Relaxed structures from a DFT study of a Si vacancy near the interface of HfO2 on Si(001)

They can include metastable forms and reference structures, such as a clean host or a free molecule. Learned potentials proposed many of the starting structures, and made any amorphous part.

A periodic cell (H4Hf39O90Si103, charge +1, net moment 1 μB), relaxed in r2SCAN:
236
Lattice="10.8885 0 0 0 10.8885 0 -0.3885 -0.5417 31.6355" pbc="T T T"
O 1.281 9.311 0.169
O 1.148 4.117 0.286
Si 7.608 8.373 0.39
Si 0.134 10.466 0.396
Si 5.333 10.703 0.418
Si 2.381 3.065 0.538
Si 10.837 5.175 0.642
Si 7.402 3.164 0.744
Si 5.792 4.965 0.718
Si 2.356 8.193 0.695
Si 1.207 1.299 1.675
Si 9.291 9.471 1.697
Si 6.492 1.322 1.851
Si 9.262 4.018 1.919
Si 3.933 4.099 1.939
Si 6.654 6.785 1.899
Si 3.891 9.49 1.871
Si 1.099 6.724 1.98
Si 7.967 -0.038 3.12
Si 10.682 2.586 3.139
Si 2.51 -0.005 3.176
Si 5.233 8.109 3.231
Si 10.582 8.133 3.205
Si 5.17 2.641 3.29
Si 2.532 5.421 3.294
Si 8.003 5.452 3.296
Si 9.307 1.294 4.545
Si 1.112 9.503 4.522
Si 6.612 9.499 4.54
Si 3.824 1.296 4.635
Si 1.124 3.991 4.551
Si 6.577 4.046 4.58
Si 3.861 6.793 4.633
Si 9.328 6.787 4.659
Si 5.234 -0.063 5.939
Si 10.65 -0.057 5.924
Si 7.946 2.668 5.919
Si 2.464 8.152 5.936
Si 2.471 2.669 5.965
Si 5.212 5.394 5.96
Si 10.677 5.373 5.953
Si 7.928 8.142 5.957
Si 1.103 1.304 7.301
Si 6.581 1.316 7.305
Si 3.843 4.032 7.324
Si 9.269 4.035 7.311
Si 1.144 6.744 7.309
Si 6.563 6.777 7.306
Si 3.851 9.482 7.302
Si 9.295 9.488 7.313
Si 7.93 -0.052 8.682
Si 2.496 -0.037 8.655
Si 5.209 2.669 8.686
Si 10.643 2.674 8.651
Si 2.493 5.394 8.699
Si 7.878 5.394 8.68
Si 5.192 8.105 8.675
Si 10.649 8.097 8.66
Si 3.832 1.319 10.049
Si 9.288 1.336 10.015
Si 1.118 4.009 10.033
Si 9.255 6.761 10.014
Si 1.131 9.47 9.991
Si 6.541 9.474 10.034
Si 6.485 4.074 10.092
Si 3.862 6.739 10.07
Si 10.677 -0.05 11.332
Si 5.176 -0.056 11.408
Si 2.459 2.66 11.446
Si 7.94 2.734 11.354
Si 10.621 5.359 11.374
Si 2.527 8.132 11.395
Si 7.862 8.061 11.395
Si 5.064 5.363 11.576
Si 6.519 1.425 12.642
Si 1.031 6.829 12.604
Si 9.272 9.491 12.594
Si 1.127 1.254 12.768
Si 9.308 4.02 12.792
Si 6.547 6.691 12.843
Si 3.85 9.461 12.826
Si 3.578 4.013 13.04
Si 7.985 0.103 13.866
Si 10.635 8.156 13.996
Si -0.061 2.761 14.114
Si 2.522 -0.035 14.194
Si 5.215 2.692 14.18
Si 7.963 5.346 14.206
Si 5.216 8.088 14.184
Si 1.673 4.218 15.016
Si 6.72 9.583 15.164
Si 9.307 1.379 15.32
Si 9.467 6.713 15.405
Si 1.13 9.407 15.43
Si 3.984 1.255 15.573
Si 6.581 4.011 15.619
Si 4.096 6.887 15.883
Si 0.477 5.806 16.513
Si 8.149 8.316 16.457
Si 10.348 10.602 16.554
Si 2.016 7.618 16.657
Si 5.604 -0.028 16.766
Si 7.714 2.311 16.801
Si 2.95 3.011 16.777
Si 5.196 5.191 17.169
O 9.202 9.483 17.178
O 6.684 1.105 17.316
O 7.011 7.619 17.339
O 4.048 4.008 17.572
O 10.614 0.411 18.012
O 2.152 2.37 18.028
H 8.383 2.88 17.995
O 0.126 5.17 17.961
O 5.064 9.881 17.968
H 2.057 7.999 18.091
O 5.817 5.701 18.589
Hf 6.03 7.998 19.058
Hf 9.273 10.249 19.309
Hf 1.064 1.412 19.407
O 7.773 8.985 19.387
O 1.741 10.314 19.502
O 3.965 7.896 19.563
Hf 3.739 10.018 19.697
O 10.623 2.822 19.758
Hf 10.21 4.851 19.82
O 8.708 6.169 19.784
O 8.132 0.921 19.859
O 4.389 1.096 19.86
O 6.062 3.029 20.036
Hf 4.038 3.211 20.256
O 10.188 8.756 20.27
O 2.562 4.598 20.456
Hf 6.928 4.966 20.459
O 8.608 3.81 20.613
O 5.552 9.739 20.611
O 6.617 7.116 20.745
O 10.548 0.391 20.76
Hf 6.304 0.923 20.755
O 2.171 2.027 20.996
O 4.896 5.069 21.079
Hf 3.397 6.631 21.136
Hf 8.474 7.87 21.164
Hf 9.276 2.033 21.357
O 0.371 5.288 21.446
Hf 0.912 9.596 21.456
O 1.582 7.656 21.559
O 3.001 10.099 21.613
O 7.714 9.901 21.855
O 7.374 1.959 22.166
O 4.139 2.874 22.249
Hf 1.688 3.838 22.242
O 4.491 7.689 22.314
O 9.185 6.36 22.4
O -0.173 2.846 22.538
O 6.977 4.93 22.506
O 5.301 0.479 22.622
Hf 3.255 0.875 22.747
Hf 5.773 9.13 22.746
O 10.238 8.743 22.812
O 3.08 5.442 22.916
Hf 0.206 6.769 22.961
O 1.123 -0.229 23.241
Hf 5.082 4.542 23.236
O 7.483 7.986 23.241
O 9.283 0.791 23.388
O 2.084 2.287 23.632
Hf 8.687 9.777 23.707
O 0.896 5.053 24.014
Hf 7.896 6.031 24.012
Hf 0.264 1.498 24.073
Hf 6.846 1.507 24.081
O 1.679 7.741 24.323
O 6.057 3.266 24.419
O 6.744 10.373 24.402
O 3.347 -0.235 24.48
O 5.781 6.017 24.5
O 5.026 8.616 24.74
O 9.983 6.672 24.817
Hf 2.659 6.005 24.932
O 3.717 4.253 25.079
O 8.592 4.435 25.207
Hf 1.7 9.583 25.259
O 0.311 2.877 25.528
O 5.173 1.347 25.573
Hf 10.56 4.813 25.75
O 8.918 9.627 25.696
O 0.772 0.413 25.777
O 8.045 1.521 25.758
O 7.7 7.057 25.84
Hf 4.826 10.29 25.89
Hf 5.722 7.273 26.088
Hf 4.424 3.003 26.401
O 1.455 5.668 26.525
O 3.702 6.851 26.466
Hf 9.461 7.78 26.561
O 0.403 8.718 26.724
Hf 7.836 3.298 26.834
O 3.097 9.504 26.773
O 5.974 4.196 26.902
O 6.275 9.212 27.04
Hf 8.057 -0.13 27.305
O 2.555 2.7 27.336
O 9.816 3.388 27.341
Hf 0.523 1.835 27.351
O 9.941 5.997 27.494
O 4.538 0.332 27.93
O 9.865 0.503 27.857
O 7.133 1.703 28.007
Hf 2.379 6.682 28.103
O 6.16 6.738 28.102
O 8.945 8.903 28.207
O 1.473 0.231 28.547
O 7.865 4.328 28.734
O 3.718 5.298 28.655
Hf -0.03 9.729 28.692
O 4.772 2.955 28.777
Hf 3.161 9.945 28.802
Hf 5.898 4.896 28.882
Hf 10.133 4.632 29.005
O 1.681 8.475 29
O 0.574 2.987 29.079
Hf 2.551 3.631 29.149
O 6.975 -0.444 29.193
O 1.245 5.379 29.17
O 4.409 8.439 29.22
Hf 6.389 8.482 29.168
Hf 5.681 1.169 29.272
O 7.475 7.348 30.503
O 10.218 10.248 30.511
O 4.427 -0.037 30.631
O 2.779 2.449 30.753
O 5.354 4.859 30.798
H 7.23 2.279 30.9
O 9.778 5.12 30.898
H 2.622 6.965 31.181
O 6.069 9.015 31.589

A periodic cell (H4Hf39O90Si103, charge +2), relaxed in r2SCAN:
236
Lattice="10.8885 0 0 0 10.8885 0 -0.3885 -0.5417 31.6355" pbc="T T T"
O 1.264 9.259 0.171
O 1.166 4.075 0.284
Si 7.613 8.32 0.406
Si 0.141 10.435 0.421
Si 5.33 10.654 0.433
Si 2.395 3.02 0.55
Si 10.858 5.132 0.667
Si 2.347 8.149 0.698
Si 7.402 3.12 0.757
Si 5.79 4.922 0.75
Si 1.22 1.255 1.696
Si 9.293 9.425 1.703
Si 6.497 1.27 1.855
Si 9.274 3.965 1.924
Si 6.66 6.735 1.92
Si 3.888 9.435 1.879
Si 3.937 4.047 1.958
Si 1.113 6.676 2.001
Si 7.965 10.792 3.126
Si 10.684 2.53 3.152
Si 5.231 8.053 3.241
Si 10.581 8.081 3.211
Si 2.513 10.827 3.189
Si 5.17 2.581 3.297
Si 2.54 5.365 3.311
Si 8.01 5.393 3.307
Si 1.111 9.444 4.53
Si 6.614 9.436 4.546
Si 3.828 1.233 4.643
Si 9.309 1.229 4.55
Si 1.132 3.935 4.561
Si 6.581 3.983 4.584
Si 3.867 6.729 4.65
Si 9.333 6.73 4.666
Si 7.945 2.599 5.916
Si 2.459 8.085 5.938
Si 5.23 10.755 5.937
Si 10.643 10.763 5.931
Si 2.467 2.596 5.971
Si 5.217 5.323 5.97
Si 10.682 5.314 5.952
Si 7.925 8.073 5.962
Si 1.099 1.233 7.308
Si 6.579 1.239 7.297
Si 3.838 3.959 7.328
Si 9.279 3.967 7.292
Si 1.141 6.683 7.319
Si 6.569 6.7 7.315
Si 3.847 9.411 7.297
Si 9.295 9.411 7.321
Si 2.477 -0.129 8.649
Si 10.637 2.614 8.645
Si 7.914 -0.136 8.673
Si 5.199 2.57 8.672
Si 2.486 5.32 8.698
Si 7.911 5.32 8.664
Si 5.174 8.025 8.663
Si 10.636 8.024 8.674
Si 3.817 1.214 10.037
Si 9.284 1.257 9.992
Si 1.098 3.947 10.039
Si 6.506 3.989 10.03
Si 9.284 6.65 10.04
Si 1.16 9.365 10.013
Si 6.533 9.375 10.024
Si 3.85 6.667 10.067
Si 10.652 -0.137 11.293
Si 7.895 2.609 11.32
Si 5.142 -0.189 11.391
Si 2.466 2.596 11.399
Si 10.671 5.325 11.423
Si 2.485 8.002 11.429
Si 7.85 7.956 11.37
Si 5.115 5.269 11.479
Si 6.46 1.312 12.62
Si 9.265 9.389 12.56
Si 1.161 1.169 12.734
Si 9.229 3.999 12.74
Si 1.158 6.645 12.836
Si 6.519 6.594 12.822
Si 3.839 9.316 12.838
Si 3.65 3.973 12.9
Si 7.863 -0.113 13.765
Si 10.429 2.38 13.853
Si 10.582 8.073 13.964
Si 5.144 2.61 14.086
Si 2.478 -0.173 14.174
Si 7.891 5.253 14.229
Si 5.15 7.878 14.232
Si 2.28 5.266 14.474
Si 6.708 9.353 15.152
Si 9.148 1.134 15.284
Si 9.433 6.613 15.401
Si 1.093 9.292 15.419
Si 3.944 1.147 15.465
Si 6.506 3.825 15.569
Si 3.888 6.486 15.798
Si 0.479 5.758 16.478
Si 8.164 8.208 16.541
Si 10.347 10.504 16.538
Si 5.547 -0.159 16.593
Si 2.015 7.563 16.709
Si 7.62 2.141 16.753
Si 5.12 4.816 17.219
O 9.245 9.375 17.239
O 6.585 0.945 17.282
Si 3.18 2.224 17.386
O 7.031 7.622 17.53
O 1.609 2.497 17.588
O 4.873 9.766 17.747
O 4.044 3.607 17.817
O 10.591 0.445 17.94
H 8.323 2.693 17.933
O 0.1 5.177 17.944
H 1.992 7.997 18.128
O 5.934 5.223 18.558
O 3.394 1.197 18.712
Hf 6.023 8.347 19.084
Hf 1.135 1.463 19.288
Hf 9.415 10.291 19.318
Hf 3.525 10.027 19.433
O 1.524 10.197 19.439
O 3.947 7.979 19.546
O 7.79 9.185 19.492
O -0.157 2.904 19.815
Hf 10.248 4.906 19.806
O 8.299 0.957 19.91
O 8.754 6.282 19.876
O 5.76 2.446 20.045
O 5.421 10.098 20.233
Hf 4.011 3.35 20.297
Hf 6.996 5.156 20.399
O 10.157 8.806 20.412
O 8.565 3.843 20.453
O 2.584 4.822 20.489
O 6.583 7.214 20.642
O -0.236 0.495 20.765
Hf 6.519 0.818 20.86
O 2.274 2.216 20.876
O 4.978 5.074 21.049
Hf 3.402 6.733 21.147
Hf 8.427 7.954 21.223
Hf 9.372 2.133 21.342
O 3 10.365 21.401
O 0.358 5.361 21.473
Hf 0.929 9.69 21.483
O 1.635 7.753 21.589
O 7.552 9.978 21.963
O 7.502 2.016 22.24
O 4.12 2.977 22.307
Hf 1.718 3.943 22.278
O 4.525 7.867 22.277
O 7.022 5.042 22.478
O 9.205 6.487 22.452
O 5.326 0.515 22.628
O -0.142 2.939 22.581
Hf 3.281 0.92 22.797
O 3.163 5.562 22.936
O 10.286 8.854 22.927
Hf 0.233 6.85 23
Hf 5.726 9.208 23.014
O 1.258 -0.142 23.242
Hf 5.138 4.606 23.24
O 7.475 8.049 23.29
O 9.391 0.769 23.385
O 2.1 2.351 23.61
Hf 8.702 9.829 23.777
O 0.958 5.121 24.025
Hf 0.304 1.549 24.095
Hf 6.859 1.588 24.128
Hf 7.934 6.071 24.053
O 1.732 7.794 24.343
O 3.477 -0.277 24.445
O 6.122 3.35 24.424
O 5.829 6.07 24.53
O 6.719 10.459 24.559
O 10.038 6.712 24.851
O 5.063 8.62 24.857
Hf 2.713 6.063 24.975
O 3.755 4.307 25.098
O 8.639 4.488 25.241
Hf 1.755 9.619 25.296
O 0.369 2.927 25.546
O 5.139 1.437 25.606
O 8.935 9.666 25.736
O 0.844 0.468 25.782
O 8.088 1.59 25.756
Hf -0.272 4.859 25.785
O 7.754 7.102 25.876
Hf 4.883 10.357 25.989
Hf 5.784 7.267 26.186
Hf 4.441 3.085 26.464
O 3.748 6.894 26.513
O 1.502 5.727 26.561
Hf 9.522 7.812 26.603
O 0.441 8.779 26.72
O 3.129 9.575 26.798
Hf 7.885 3.337 26.869
O 6.028 4.25 26.936
O 6.3 9.216 27.112
Hf 8.099 -0.12 27.362
Hf 0.566 1.875 27.376
O 2.589 2.744 27.38
O 9.869 3.433 27.358
O 9.984 6.034 27.529
O 9.906 0.546 27.87
O 4.594 0.339 27.983
O 7.168 1.706 28.02
Hf 2.463 6.719 28.17
O 6.21 6.748 28.167
O 9.006 8.947 28.234
O 1.514 0.273 28.568
O 3.777 5.291 28.663
Hf 0.01 9.773 28.731
O 4.832 2.963 28.805
O 7.915 4.327 28.776
Hf 5.954 4.901 28.946
Hf 3.186 9.983 28.859
Hf 10.187 4.662 29.043
O 1.696 8.517 29.019
O 0.61 3.015 29.107
O 7.013 -0.439 29.245
Hf 2.587 3.652 29.205
O 1.303 5.406 29.209
O 4.365 8.385 29.188
Hf 6.362 8.495 29.242
Hf 5.742 1.189 29.327
O 7.474 7.309 30.51
O 10.249 10.273 30.539
O 4.435 -0.09 30.628
O 2.807 2.415 30.767
O 5.344 4.837 30.833
H 7.221 2.247 30.902
O 9.809 5.115 30.929
H 2.612 6.931 31.177
O 6.055 8.958 31.571

A periodic cell (H4Hf39O90Si103, charge +2), relaxed in r2SCAN:
236
Lattice="10.8885 0 0 0 10.8885 0 -0.3885 -0.5417 31.6355" pbc="T T T"
O 1.278 9.319 0.174
O 1.144 4.124 0.293
Si 7.607 8.381 0.393
Si 0.131 10.473 0.395
Si 5.331 10.708 0.417
Si 2.378 3.074 0.539
Si 10.833 5.184 0.641
Si 7.399 3.171 0.743
Si 5.789 4.973 0.718
Si 2.353 8.199 0.694
Si 1.202 1.308 1.677
Si 9.288 9.482 1.701
Si 6.487 1.332 1.85
Si 9.257 4.027 1.918
Si 3.93 4.11 1.942
Si 6.649 6.793 1.9
Si 3.887 9.498 1.87
Si 1.094 6.734 1.981
Si 7.962 -0.026 3.119
Si 10.677 2.597 3.137
Si 2.505 0.004 3.174
Si 5.228 8.119 3.229
Si 10.576 8.144 3.204
Si 5.165 2.649 3.288
Si 2.525 5.43 3.293
Si 7.998 5.462 3.295
Si 9.302 1.305 4.542
Si 1.118 4.001 4.549
Si 1.107 9.513 4.519
Si 6.606 9.51 4.536
Si 3.817 1.306 4.632
Si 6.573 4.056 4.577
Si 3.857 6.804 4.631
Si 9.322 6.798 4.657
Si 5.226 -0.052 5.935
Si 10.644 -0.046 5.92
Si 7.941 2.679 5.915
Si 10.671 5.384 5.949
Si 2.457 8.163 5.933
Si 2.464 2.68 5.961
Si 5.206 5.403 5.956
Si 7.921 8.153 5.953
Si 1.096 1.317 7.295
Si 6.574 1.327 7.298
Si 3.837 4.043 7.317
Si 9.263 4.048 7.305
Si 1.138 6.754 7.302
Si 6.556 6.789 7.3
Si 3.844 9.494 7.297
Si 9.288 9.499 7.306
Si 10.635 2.686 8.645
Si 2.486 -0.023 8.65
Si 7.921 -0.041 8.676
Si 5.201 2.681 8.678
Si 2.487 5.405 8.692
Si 7.872 5.407 8.674
Si 5.184 8.115 8.669
Si 10.641 8.107 8.651
Si 3.825 1.334 10.041
Si 9.279 1.348 10.005
Si 1.111 4.024 10.024
Si 9.249 6.774 10.008
Si 1.12 9.484 9.979
Si 6.531 9.485 10.025
Si 6.479 4.086 10.081
Si 3.853 6.751 10.064
Si 10.664 -0.04 11.321
Si 7.931 2.746 11.345
Si 5.168 -0.043 11.397
Si 2.445 2.675 11.436
Si 10.614 5.372 11.369
Si 2.511 8.144 11.381
Si 7.855 8.076 11.388
Si 5.059 5.374 11.565
Si 6.51 1.437 12.629
Si 1.019 6.853 12.597
Si 9.261 9.506 12.588
Si 1.118 1.261 12.754
Si 9.301 4.029 12.78
Si 6.557 6.687 12.834
Si 3.829 9.481 12.807
Si 3.579 4.021 13.03
Si 7.969 0.112 13.856
Si 10.619 8.174 13.994
Si -0.082 2.755 14.097
Si 5.201 8.096 14.144
Si 2.509 -0.019 14.188
Si 5.205 2.696 14.171
Si 7.971 5.353 14.213
Si 1.649 4.188 15.027
Si 6.705 9.587 15.156
Si 9.285 1.389 15.321
Si 9.465 6.734 15.42
Si 1.108 9.432 15.422
Si 3.976 1.262 15.564
Si 6.573 4.015 15.605
Si 4.172 7.037 15.99
Si 0.487 5.787 16.503
Si 8.116 8.318 16.469
Si 10.323 -0.277 16.559
Si 2.007 7.648 16.644
Si 5.579 -0.026 16.76
Si 7.692 2.314 16.812
Si 2.938 3.005 16.773
Si 5.21 5.187 17.184
O 9.166 9.497 17.167
O 6.663 1.104 17.308
O 6.936 7.634 17.316
O 4.023 4.046 17.522
O 5.028 9.874 17.943
O 10.606 0.404 18.016
O 2.159 2.363 18.029
H 8.355 2.883 18.008
O 0.148 5.173 17.957
H 2.051 7.953 18.096
O 5.827 5.687 18.597
Hf 6.036 7.996 19.106
Hf 9.278 10.243 19.322
Hf 1.072 1.404 19.416
O 7.794 8.954 19.374
O 1.743 10.302 19.491
O 3.968 7.88 19.555
O 10.626 2.812 19.75
Hf 3.737 10.012 19.699
Hf 10.218 4.839 19.827
O 8.713 6.151 19.776
O 8.134 0.913 19.856
O 4.397 1.081 19.861
O 6.071 3.016 20.036
Hf 4.049 3.195 20.291
O 10.204 8.743 20.264
O 2.574 4.582 20.465
Hf 6.943 4.947 20.482
O 8.623 3.799 20.631
O 5.57 9.715 20.586
O 10.556 0.381 20.762
Hf 6.31 0.909 20.759
O 6.635 7.099 20.767
O 2.18 2.015 21
O 4.908 5.053 21.092
Hf 3.4 6.615 21.147
Hf 8.499 7.86 21.175
Hf 9.282 2.017 21.37
O 0.38 5.277 21.447
Hf 0.918 9.58 21.459
O 1.59 7.641 21.561
O 3.004 10.083 21.609
O 7.737 9.879 21.839
O 7.376 1.942 22.171
O 4.157 2.85 22.268
Hf 1.69 3.827 22.255
O 4.498 7.684 22.308
O 9.193 6.342 22.4
O -0.165 2.836 22.539
O 6.988 4.907 22.52
O 5.304 0.444 22.613
Hf 3.257 0.85 22.761
O 10.243 8.726 22.802
Hf 5.789 9.113 22.753
O 3.089 5.432 22.922
Hf 0.214 6.755 22.969
O 1.131 -0.24 23.239
O 7.501 7.977 23.247
Hf 5.091 4.531 23.254
O 9.295 0.782 23.38
O 2.091 2.273 23.634
Hf 8.699 9.769 23.712
O 0.904 5.04 24.016
Hf 7.908 6.02 24.02
Hf 0.272 1.486 24.08
Hf 6.852 1.497 24.093
O 1.683 7.73 24.325
O 6.065 3.257 24.44
O 6.765 10.362 24.39
O 3.349 -0.254 24.486
O 5.791 6.012 24.501
O 5.042 8.611 24.738
O 9.99 6.663 24.819
Hf 2.667 5.997 24.94
O 3.726 4.244 25.083
O 8.602 4.425 25.209
Hf 1.702 9.567 25.272
O 0.321 2.867 25.531
O 5.177 1.33 25.567
O 8.935 9.618 25.697
O 0.777 0.401 25.78
O 8.057 1.513 25.756
Hf 10.569 4.802 25.755
O 7.709 7.047 25.845
Hf 4.825 10.277 25.899
Hf 5.732 7.266 26.093
Hf 4.437 2.992 26.402
O 1.463 5.661 26.528
O 3.71 6.849 26.466
Hf 9.468 7.77 26.568
O 0.413 8.703 26.734
Hf 7.843 3.294 26.838
O 3.101 9.494 26.781
O 5.98 4.192 26.906
O 6.283 9.206 27.038
Hf 8.066 -0.137 27.306
O 2.565 2.694 27.337
O 9.824 3.381 27.344
Hf 0.532 1.828 27.357
O 9.948 5.987 27.496
O 4.542 0.328 27.931
O 9.873 0.496 27.859
O 7.134 1.695 27.999
Hf 2.384 6.68 28.108
O 6.169 6.734 28.104
O 8.951 8.897 28.209
O 1.478 0.226 28.552
O 7.871 4.32 28.736
O 3.725 5.297 28.654
Hf -0.024 9.724 28.698
O 4.779 2.951 28.781
Hf 3.167 9.942 28.813
Hf 5.904 4.893 28.884
Hf 10.141 4.625 29.008
O 1.688 8.472 29.011
O 0.584 2.983 29.082
Hf 2.561 3.63 29.147
O 6.981 -0.448 29.193
O 1.252 5.376 29.172
O 4.418 8.437 29.223
Hf 6.397 8.479 29.167
Hf 5.687 1.165 29.27
O 7.479 7.352 30.51
O 10.214 10.253 30.512
O 4.426 -0.036 30.63
O 2.784 2.458 30.762
O 5.352 4.865 30.799
H 7.229 2.285 30.901
O 9.777 5.127 30.898
H 2.619 6.969 31.183
O 6.069 9.022 31.598

A periodic cell (H4Hf39O90Si103, charge +3, net moment 1 μB), relaxed in r2SCAN:
236
Lattice="10.8885 0 0 0 10.8885 0 -0.3885 -0.5417 31.6355" pbc="T T T"
O 1.308 9.332 0.195
O 1.152 4.134 0.326
Si 7.628 8.406 0.39
Si 0.153 10.477 0.391
Si 5.356 10.734 0.425
Si 2.387 3.087 0.54
Si 10.84 5.198 0.649
Si 7.431 3.178 0.746
Si 5.819 4.978 0.717
Si 2.385 8.206 0.692
Si 1.218 1.316 1.702
Si 9.312 9.492 1.72
Si 6.516 1.347 1.866
Si 9.274 4.032 1.94
Si 6.675 6.805 1.904
Si 3.917 9.508 1.875
Si 3.962 4.118 1.953
Si 1.122 6.746 1.988
Si 7.985 -0.014 3.128
Si 2.531 0.005 3.177
Si 10.699 2.606 3.151
Si 5.255 8.126 3.231
Si 10.604 8.154 3.209
Si 5.187 2.656 3.299
Si 2.546 5.431 3.294
Si 8.022 5.478 3.301
Si 1.139 9.516 4.531
Si 6.636 9.513 4.543
Si 3.843 1.31 4.639
Si 9.33 1.304 4.556
Si 1.152 4.005 4.56
Si 6.602 4.064 4.585
Si 3.892 6.801 4.634
Si 9.349 6.808 4.665
Si 5.251 -0.052 5.928
Si 10.67 -0.046 5.928
Si 7.97 2.684 5.913
Si 10.708 5.394 5.943
Si 2.485 8.161 5.931
Si 2.49 2.675 5.968
Si 5.237 5.409 5.964
Si 7.948 8.16 5.956
Si 1.133 1.306 7.306
Si 6.601 1.325 7.288
Si 3.864 4.043 7.317
Si 9.311 4.05 7.287
Si 1.167 6.762 7.31
Si 6.598 6.787 7.307
Si 3.878 9.489 7.291
Si 9.32 9.494 7.314
Si 10.675 2.695 8.635
Si 2.508 -0.053 8.651
Si 7.942 -0.044 8.661
Si 5.227 2.668 8.66
Si 2.52 5.411 8.689
Si 7.948 5.414 8.651
Si 5.211 8.117 8.66
Si 10.665 8.11 8.661
Si 3.849 1.314 10.023
Si 9.321 1.341 9.978
Si 1.138 4.033 10.027
Si 6.547 4.087 10.009
Si 9.316 6.747 10.034
Si 1.18 9.438 10.012
Si 6.564 9.478 10.021
Si 3.887 6.76 10.057
Si 10.681 -0.051 11.291
Si 7.94 2.711 11.29
Si 5.18 -0.064 11.383
Si 2.508 2.693 11.399
Si 10.708 5.409 11.406
Si 2.512 8.077 11.429
Si 7.892 8.067 11.366
Si 5.175 5.379 11.461
Si 6.538 1.417 12.61
Si 9.31 9.475 12.582
Si 1.181 1.271 12.726
Si 9.26 4.095 12.719
Si 1.21 6.679 12.842
Si 6.558 6.721 12.817
Si 3.848 9.45 12.798
Si 3.757 4.052 12.875
Si 7.919 0.008 13.79
Si 10.428 2.46 13.843
Si 10.659 8.146 13.951
Si 5.26 2.724 14.101
Si 2.495 -0.057 14.178
Si 7.935 5.361 14.204
Si 5.165 8.055 14.175
Si 2.406 5.285 14.487
Si 6.645 9.56 15.158
Si 9.167 1.272 15.34
Si 3.983 1.285 15.446
Si 9.445 6.74 15.367
Si 1.097 9.404 15.429
Si 6.563 4.026 15.619
Si 3.901 6.705 15.716
Si 8.103 8.322 16.473
Si 0.426 5.932 16.595
Si 10.323 10.573 16.567
Si 2.033 7.695 16.732
Si 5.546 -0.009 16.764
Si 7.646 2.316 16.812
Si 3.041 2.943 16.849
Si 5.161 5.221 17.159
O 9.178 9.46 17.188
O 6.601 1.127 17.33
O 6.947 7.629 17.324
O 4.052 3.991 17.605
O 4.975 9.894 17.926
O 10.574 0.414 18.006
O 2.096 2.337 17.964
H 8.383 2.838 17.985
O 0.112 5.176 17.966
H 2.08 8.127 18.145
O 5.757 5.743 18.576
Hf 6.005 7.997 19.087
Hf 9.248 10.251 19.323
Hf 1.031 1.41 19.434
O 7.758 8.976 19.375
O 1.714 10.322 19.501
O 3.944 7.904 19.569
O 10.594 2.827 19.745
Hf 3.713 10.029 19.704
O 8.681 6.161 19.771
O 8.113 0.93 19.859
O 4.377 1.107 19.85
Hf 10.181 4.85 19.854
O 6.059 3.043 20.032
Hf 4.042 3.22 20.311
O 10.174 8.759 20.273
O 2.558 4.601 20.467
Hf 6.917 4.966 20.486
O 5.544 9.74 20.584
O 8.598 3.816 20.655
O 10.534 0.399 20.762
Hf 6.287 0.919 20.757
O 6.603 7.115 20.757
O 2.161 2.041 20.987
O 4.89 5.072 21.102
Hf 3.381 6.635 21.15
Hf 8.463 7.88 21.175
Hf 9.253 2.028 21.38
O 0.361 5.293 21.454
Hf 0.895 9.594 21.467
O 1.569 7.659 21.565
O 2.982 10.103 21.613
O 7.713 9.898 21.84
O 7.347 1.956 22.173
O 4.146 2.862 22.281
Hf 1.67 3.846 22.258
O 4.476 7.703 22.317
O 9.172 6.364 22.395
O -0.184 2.85 22.538
O 6.969 4.927 22.522
O 5.282 0.457 22.617
Hf 3.237 0.863 22.77
O 10.226 8.748 22.811
Hf 5.764 9.132 22.754
O 3.072 5.446 22.925
Hf 0.192 6.776 22.972
O 1.114 -0.223 23.245
O 7.478 7.996 23.244
Hf 5.074 4.548 23.263
O 9.275 0.799 23.375
O 2.069 2.29 23.632
Hf 8.677 9.786 23.713
O 0.886 5.058 24.018
Hf 7.889 6.04 24.02
Hf 0.251 1.502 24.083
Hf 6.829 1.515 24.094
O 1.664 7.748 24.33
O 6.745 10.38 24.4
O 3.332 -0.24 24.491
O 6.058 3.282 24.454
O 5.773 6.031 24.504
O 5.023 8.626 24.742
O 9.971 6.681 24.819
Hf 2.649 6.014 24.938
O 3.71 4.261 25.084
O 8.587 4.444 25.206
Hf 1.688 9.585 25.273
O 0.305 2.883 25.534
O 5.155 1.35 25.559
O 8.927 9.637 25.696
O 0.762 0.417 25.785
O 8.045 1.532 25.751
Hf 10.552 4.817 25.753
O 7.69 7.065 25.846
Hf 4.819 10.296 25.898
Hf 5.712 7.283 26.095
Hf 4.424 3.011 26.402
O 1.444 5.671 26.526
O 3.691 6.861 26.471
Hf 9.448 7.785 26.567
O 0.4 8.716 26.746
Hf 7.826 3.316 26.83
O 3.094 9.505 26.784
O 5.963 4.218 26.908
O 6.276 9.228 27.038
Hf 8.056 -0.11 27.299
O 2.55 2.716 27.338
O 9.807 3.396 27.346
Hf 0.52 1.846 27.358
O 9.933 6.003 27.497
O 4.53 0.352 27.928
O 9.863 0.512 27.864
O 7.119 1.722 27.99
Hf 2.353 6.689 28.101
O 6.154 6.757 28.107
O 8.932 8.913 28.21
O 1.47 0.24 28.555
O 7.858 4.343 28.736
O 3.705 5.323 28.669
Hf -0.03 9.736 28.683
O 4.763 2.976 28.783
Hf 3.162 9.953 28.803
Hf 5.891 4.916 28.88
Hf 10.117 4.638 29.006
O 1.69 8.483 29.015
O 0.569 2.997 29.09
Hf 2.547 3.65 29.144
O 6.981 -0.416 29.19
O 1.229 5.389 29.176
Hf 6.419 8.506 29.156
Hf 5.675 1.187 29.264
O 4.447 8.495 29.259
O 7.497 7.377 30.512
O 10.221 10.247 30.517
O 4.447 0.01 30.656
O 2.787 2.482 30.768
O 5.363 4.879 30.806
H 7.272 2.288 30.911
O 9.771 5.125 30.912
H 2.642 6.982 31.175
O 6.102 9.055 31.622
